Relaxed point defects in Li4ZrO4 (Cmcm)

Each is one defect in a periodic cell, named by the atoms that it adds and removes. Nearby atoms may have rearranged, and its site needn't be the most stable one. Unless it was free, the lattice is the bulk crystal's, which may come from another functional.

Mg in place of one Li atom (Li31MgO32Zr8, charge +1), loosely relaxed in r2SCAN:
72
Lattice="0 7.2867 -6.4008 0 7.2867 6.4008 8.162 0 -6.4008" pbc="T T T"
O 8.16 5.828 -9.678
Li 6.887 7.305 -9.617
O 6.449 3.77 -7.992
Zr 8.153 4.786 -7.998
Li 5.255 5.503 -8.003
O 2.341 7.387 -7.997
O 5.827 7.406 -8.004
Zr 4.108 8.376 -8.01
Li 7.004 9.134 -8.002
O 6.425 11.029 -8.002
Zr 8.153 11.989 -8.008
O 4.06 5.166 -6.465
Li 5.347 3.655 -6.402
Mg 1.279 7.29 -6.399
Li 6.905 7.287 -6.402
Li 5.346 10.922 -6.4
O 4.067 9.41 -6.337
Li 5.236 1.789 -4.796
Zr 8.155 2.587 -4.795
O 6.429 3.55 -4.801
Li 7.008 5.444 -4.801
Zr 4.111 6.2 -4.794
O 2.347 7.195 -4.804
O 5.83 7.165 -4.798
Li 2.941 9.13 -4.765
Li 5.26 9.069 -4.799
Zr 8.156 9.789 -4.805
O 6.452 10.811 -4.81
Li 6.989 12.713 -4.785
Li 1.165 5.317 -4.689
O 4.08 2.152 -3.26
O 4.098 9.441 -3.272
Li 2.82 3.644 -3.201
Li 5.349 3.645 -3.202
Li 1.265 7.307 -3.183
Li 6.886 7.27 -3.185
Li 2.82 10.93 -3.2
Li 5.37 10.932 -3.201
O 4.075 5.138 -3.143
O 8.154 8.748 -3.124
O 0.002 8.812 -3.149
O 4.091 12.422 -3.128
Li 1.163 1.967 -1.715
O 1.713 3.791 -1.615
Li 2.91 5.514 -1.6
Li 5.232 5.496 -1.605
O 2.356 7.414 -1.609
O 5.797 7.398 -1.6
Zr 4.078 8.403 -1.594
Li 1.176 9.14 -1.598
Li 6.986 9.155 -1.615
O 1.73 11.041 -1.601
Li 2.936 12.737 -1.636
O 0.026 1.479 -0.071
O 4.079 5.125 -0.079
O 0.004 8.773 -0.09
Li 2.803 3.648 -0.017
Li 1.286 7.289 -0.001
Li 6.789 7.29 0
Li 2.803 10.927 0.015
O 0.011 5.802 0.089
O 4.086 9.451 0.078
O 0.034 13.095 0.074
O 1.734 3.529 1.601
Li 1.18 5.431 1.596
Zr 4.08 6.174 1.594
O 2.358 7.167 1.607
O 5.799 7.172 1.6
Li 2.914 9.066 1.599
O 1.717 10.779 1.614
O 0.007 5.764 3.147
Li 1.265 7.269 3.181

Mg in place of one Li atom (Li31MgO32Zr8, charge -1), loosely relaxed in r2SCAN:
72
Lattice="0 7.2867 -6.4008 0 7.2867 6.4008 8.162 0 -6.4008" pbc="T T T"
O 8.135 5.808 -9.624
Li 6.893 7.329 -9.592
O 6.465 3.709 -7.999
Li 5.266 5.583 -8.011
O 5.838 7.47 -8.004
O 2.567 7.694 -7.995
Zr 4.26 8.67 -8.004
Li 7.079 9.287 -8.007
O 6.329 11.081 -7.991
Mg 1.208 7.089 -6.624
Li 5.333 3.613 -6.458
O 4.13 5.139 -6.483
O 8.15 5.798 -6.369
Li 6.906 7.321 -6.424
Li 5.416 11.016 -6.335
O 4.135 9.554 -6.244
O 8.009 12.876 -6.127
O 6.411 3.455 -4.909
Li 6.942 5.361 -4.913
Zr 4.071 6.239 -4.858
O 2.275 7.164 -4.899
Li 5.241 1.826 -4.838
O 5.802 7.191 -4.837
Li 2.91 9.12 -4.839
Li 5.262 9.099 -4.763
Zr 8.16 9.806 -4.812
Li 1.092 5.315 -4.721
O 6.411 10.733 -4.697
Li 6.912 12.634 -4.664
O 4.127 2.282 -3.355
O 8.051 5.541 -3.443
Li 5.423 3.73 -3.261
O 4.049 9.403 -3.274
Li 2.858 3.705 -3.243
O 4.074 5.227 -3.179
Li 6.926 7.177 -3.218
Li 1.26 7.28 -3.222
O 0.022 8.775 -3.155
Li 2.817 10.929 -3.216
Li 5.336 10.886 -3.146
O 4.126 12.405 -3.129
Li 1.269 1.934 -1.714
O 1.786 3.803 -1.618
Zr 0.011 4.716 -1.6
Li 2.935 5.521 -1.611
Li 5.29 5.475 -1.605
O 2.335 7.384 -1.621
O 5.801 7.409 -1.605
Zr 4.065 8.362 -1.605
Li 1.189 9.138 -1.613
Li 7.036 9.056 -1.611
O 1.797 10.986 -1.621
Zr 0.122 12.021 -1.619
Li 2.969 12.852 -1.643
O 0.05 1.437 -0.062
O 4.075 5.217 -0.053
O 0.023 8.769 -0.084
Li 2.85 3.697 0.01
Li 6.789 7.172 0.035
Li 1.271 7.281 -0.002
Li 2.803 10.944 -0.006
O 4.049 9.423 0.052
Zr 0.009 2.567 1.61
O 1.758 3.507 1.554
Li 1.129 5.396 1.57
Zr 4.051 6.224 1.641
O 2.311 7.171 1.627
O 5.766 7.212 1.645
Li 2.9 9.093 1.628
O 1.74 10.777 1.634
O 0.031 8.736 3.25
Li 1.245 7.171 3.286

Mg in place of one Li atom (Li31MgO32Zr8, atomic moments summing to 0.6 μB), loosely relaxed in r2SCAN:
72
Lattice="0 7.2867 -6.4008 0 7.2867 6.4008 8.162 0 -6.4008" pbc="T T T"
Li 6.896 7.309 -9.602
O 6.438 3.739 -7.998
Zr 8.159 4.725 -8.003
Li 5.278 5.511 -8.008
O 2.377 7.418 -8
O 5.824 7.42 -8.011
Zr 4.124 8.412 -8.008
Li 7.023 9.273 -8.014
O 4.106 5.176 -6.463
Li 5.34 3.641 -6.415
Mg 1.233 7.202 -6.433
Li 6.915 7.31 -6.428
Li 5.359 10.964 -6.394
O 4.098 9.435 -6.332
Li 6.998 5.399 -4.869
Li 5.251 1.803 -4.812
O 6.409 3.494 -4.843
Zr 4.111 6.227 -4.805
O 2.339 7.199 -4.826
O 5.835 7.181 -4.817
Li 2.934 9.132 -4.796
Li 5.271 9.088 -4.795
O 6.427 10.778 -4.778
Li 1.168 5.288 -4.664
Li 6.988 12.674 -4.744
O 4.101 2.165 -3.272
O 4.082 9.444 -3.288
Li 2.841 3.639 -3.198
Li 5.362 3.681 -3.216
O 4.05 5.161 -3.16
O 0.001 5.809 -3.237
Li 6.917 7.214 -3.204
Li 1.267 7.307 -3.18
O 0.009 8.785 -3.153
Li 5.357 10.921 -3.196
Li 2.824 10.959 -3.218
O 4.125 12.437 -3.141
Li 1.181 1.917 -1.712
O 1.739 3.762 -1.617
O 6.34 3.876 -1.599
Li 2.905 5.519 -1.605
Li 5.228 5.502 -1.609
O 2.364 7.421 -1.618
O 5.782 7.414 -1.61
Zr 4.071 8.422 -1.603
Li 6.993 9.108 -1.621
Li 1.172 9.259 -1.613
O 1.834 11.156 -1.602
Zr 0.016 12.038 -1.641
Li 2.968 12.754 -1.638
O 0.03 1.461 -0.074
O 4.054 5.15 -0.073
O 0.01 8.79 -0.099
Li 2.826 3.641 -0.027
O 0.011 5.802 0.033
Li 6.8 7.219 -0.007
Li 1.283 7.308 -0.024
Li 2.81 10.958 0.018
O 4.073 9.454 0.077
O 0.038 12.963 0.226
Li 1.186 5.394 1.531
Zr 0.004 2.577 1.623
O 1.767 3.49 1.56
Zr 4.082 6.197 1.594
O 2.358 7.179 1.595
O 5.806 7.18 1.603
Li 2.914 9.078 1.605
Zr 0.001 9.81 1.58
O 1.752 10.752 1.641
O 0.008 5.66 2.98
Li 1.24 7.21 3.17
O 0 8.741 3.253

Mg in place of one Li atom (Li31MgO32Zr8, charge +1), relaxed in HSE06:
72
Lattice="0 7.2867 -6.4008 0 7.2867 6.4008 8.162 0 -6.4008" pbc="T T T"
O 8.161 5.824 -9.673
Li 6.881 7.301 -9.616
O 6.459 3.774 -7.993
Zr 8.153 4.789 -7.998
Li 5.248 5.501 -8.004
O 2.357 7.395 -8
O 5.814 7.411 -8.005
Zr 4.109 8.387 -8.009
Li 7.01 9.134 -7.998
O 6.438 11.036 -8.001
Zr 8.153 11.996 -8.012
O 4.06 5.162 -6.461
Li 5.353 3.654 -6.401
Mg 1.282 7.289 -6.399
Li 6.899 7.287 -6.402
Li 5.353 10.923 -6.4
O 4.068 9.415 -6.342
Li 5.229 1.787 -4.798
Zr 8.156 2.58 -4.788
O 6.442 3.544 -4.802
Li 7.014 5.445 -4.803
Zr 4.112 6.189 -4.794
O 2.362 7.188 -4.803
O 5.819 7.161 -4.797
Li 2.948 9.134 -4.765
Li 5.253 9.07 -4.798
Zr 8.156 9.786 -4.805
O 6.464 10.805 -4.81
Li 6.995 12.712 -4.784
Li 1.157 5.313 -4.689
O 4.081 2.152 -3.256
O 4.097 9.441 -3.268
Li 2.817 3.644 -3.2
Li 5.355 3.645 -3.202
Li 1.271 7.304 -3.182
Li 6.881 7.273 -3.183
Li 2.814 10.931 -3.199
Li 5.373 10.932 -3.202
O 4.074 5.138 -3.146
O 0.002 8.806 -3.148
O 8.154 8.751 -3.13
O 4.09 12.421 -3.134
Li 1.155 1.97 -1.715
O 1.702 3.795 -1.615
Li 2.917 5.514 -1.598
Li 5.225 5.497 -1.603
O 2.367 7.418 -1.608
O 5.784 7.406 -1.598
Zr 4.078 8.409 -1.595
Li 1.169 9.139 -1.594
Li 6.993 9.155 -1.618
O 1.718 11.046 -1.601
Li 2.943 12.734 -1.637
O 0.024 1.483 -0.063
O 4.079 5.125 -0.071
O 0.003 8.771 -0.081
Li 2.798 3.65 -0.018
Li 1.29 7.288 0
Li 6.783 7.289 -0.001
Li 2.798 10.924 0.015
O 0.01 5.804 0.08
O 4.087 9.45 0.07
O 0.031 13.09 0.064
O 1.724 3.526 1.6
Li 1.173 5.433 1.593
Zr 4.079 6.168 1.595
O 2.371 7.162 1.607
O 5.789 7.164 1.599
Li 2.921 9.066 1.597
O 1.706 10.774 1.615
O 0.008 5.768 3.149
Li 1.27 7.272 3.179

Mg in place of one Li atom (Li31MgO32Zr8, atomic moments summing to 0.5 μB), loosely relaxed in HSE06:
72
Lattice="0 7.2867 -6.4008 0 7.2867 6.4008 8.162 0 -6.4008" pbc="T T T"
O 8.161 5.842 -9.661
Li 6.909 7.365 -9.606
O 8.156 8.921 -9.393
O 6.432 3.812 -8.037
Zr 8.157 4.781 -7.995
Li 5.254 5.487 -8.017
O 2.341 7.388 -7.975
O 5.813 7.399 -7.997
Zr 4.097 8.362 -8.003
O 6.409 11.087 -7.968
Zr 8.158 12.004 -8.033
Li 6.998 9.181 -7.942
O 4.091 5.133 -6.475
Li 5.361 3.608 -6.418
Li 6.903 7.267 -6.382
Mg 1.226 7.38 -6.37
O 4.104 9.404 -6.352
Li 5.339 10.937 -6.392
Li 5.224 1.784 -4.804
O 6.347 3.397 -4.817
Li 7.024 5.287 -4.799
Zr 4.125 6.145 -4.8
O 2.39 7.143 -4.818
O 5.809 7.149 -4.801
Li 2.971 9.11 -4.771
Li 5.264 9.053 -4.802
O 1.819 10.7 -4.809
O 6.451 10.837 -4.811
Li 7 12.764 -4.792
Li 1.173 5.367 -4.695
O 4.122 9.429 -3.265
O 4.052 2.124 -3.246
Li 2.832 3.644 -3.206
Li 5.365 3.604 -3.199
Li 6.884 7.266 -3.208
Li 1.235 7.369 -3.185
O 8.152 8.768 -3.172
Li 2.812 10.906 -3.196
Li 5.356 10.942 -3.217
O 4.094 5.117 -3.14
O 4.072 12.421 -3.13
Li 1.144 2.007 -1.739
Li 6.988 9.198 -1.664
O 1.729 3.83 -1.649
Li 2.913 5.502 -1.615
Li 5.234 5.484 -1.595
O 2.354 7.407 -1.608
O 5.783 7.397 -1.61
Zr 4.069 8.379 -1.604
O 1.748 11.086 -1.569
Li 2.933 12.734 -1.612
Li 1.167 9.179 -1.545
O 0.022 1.62 -0.225
O 4.062 5.123 -0.076
Li 2.798 3.62 -0.025
Li 1.281 7.27 0.018
Li 6.791 7.359 -0.009
O 0 8.773 -0.038
Li 2.816 10.929 0.016
O 0.03 13.117 0.049
O 0.007 5.79 0.085
O 4.052 9.423 0.055
Zr 0.015 2.535 1.64
Li 1.161 5.313 1.601
Zr 4.069 6.156 1.59
O 2.371 7.154 1.61
O 5.776 7.152 1.598
Li 2.914 9.053 1.597
Zr -0.001 9.844 1.595
O 1.726 10.807 1.612
O 0.005 5.789 3.146
Li 1.265 7.271 3.173

Mg in place of one Li atom (Li31MgO32Zr8, charge -1), loosely relaxed in HSE06:
72
Lattice="0 7.2867 -6.4008 0 7.2867 6.4008 8.162 0 -6.4008" pbc="T T T"
O 8.137 5.803 -9.623
Li 6.887 7.326 -9.595
O 6.482 3.714 -8.002
Li 5.256 5.587 -8.01
O 5.833 7.473 -8.006
O 2.583 7.721 -7.993
Zr 4.269 8.68 -8.006
Li 7.085 9.288 -8.006
O 6.341 11.081 -7.988
Mg 1.215 7.088 -6.631
Li 5.341 3.614 -6.461
O 4.132 5.138 -6.48
O 8.15 5.799 -6.371
Li 6.899 7.319 -6.423
O 4.139 9.559 -6.252
Li 5.426 11.015 -6.335
O 7.995 12.872 -6.135
O 6.425 3.45 -4.911
Li 6.948 5.36 -4.912
Zr 4.07 6.229 -4.858
O 2.295 7.161 -4.899
Li 5.238 1.829 -4.839
O 5.787 7.189 -4.836
Li 2.921 9.126 -4.841
Li 5.256 9.105 -4.764
Li 1.082 5.317 -4.733
O 6.427 10.729 -4.696
Li 6.919 12.633 -4.667
O 4.133 2.286 -3.351
O 8.043 5.543 -3.442
Li 5.435 3.729 -3.26
O 4.051 9.409 -3.267
Li 2.855 3.703 -3.244
O 4.074 5.222 -3.183
Li 6.916 7.173 -3.214
Li 1.265 7.277 -3.225
O 0.019 8.767 -3.16
Li 2.808 10.931 -3.211
Li 5.343 10.892 -3.147
O 4.123 12.408 -3.13
Li 1.263 1.936 -1.714
O 1.774 3.808 -1.619
Zr 0.013 4.726 -1.595
Li 2.943 5.521 -1.609
Li 5.29 5.469 -1.604
O 2.343 7.387 -1.622
O 5.788 7.415 -1.601
Zr 4.063 8.374 -1.605
Li 1.179 9.128 -1.612
Li 7.045 9.05 -1.607
O 1.775 10.972 -1.622
Zr 0.126 12.031 -1.626
Li 2.967 12.858 -1.643
O 0.052 1.435 -0.05
O 0.02 8.762 -0.075
Li 2.846 3.697 0.01
O 4.075 5.216 -0.046
Li 6.782 7.171 0.038
Li 1.277 7.279 0
O 4.049 9.428 0.046
Li 2.794 10.947 -0.011
Zr 0.01 2.548 1.608
O 1.747 3.502 1.551
Li 1.12 5.396 1.578
Zr 4.045 6.215 1.638
O 2.321 7.17 1.631
O 5.749 7.206 1.644
Li 2.909 9.098 1.63
Zr 0 9.801 1.586
O 1.728 10.774 1.636
O 0.029 8.732 3.246
Li 1.249 7.172 3.291
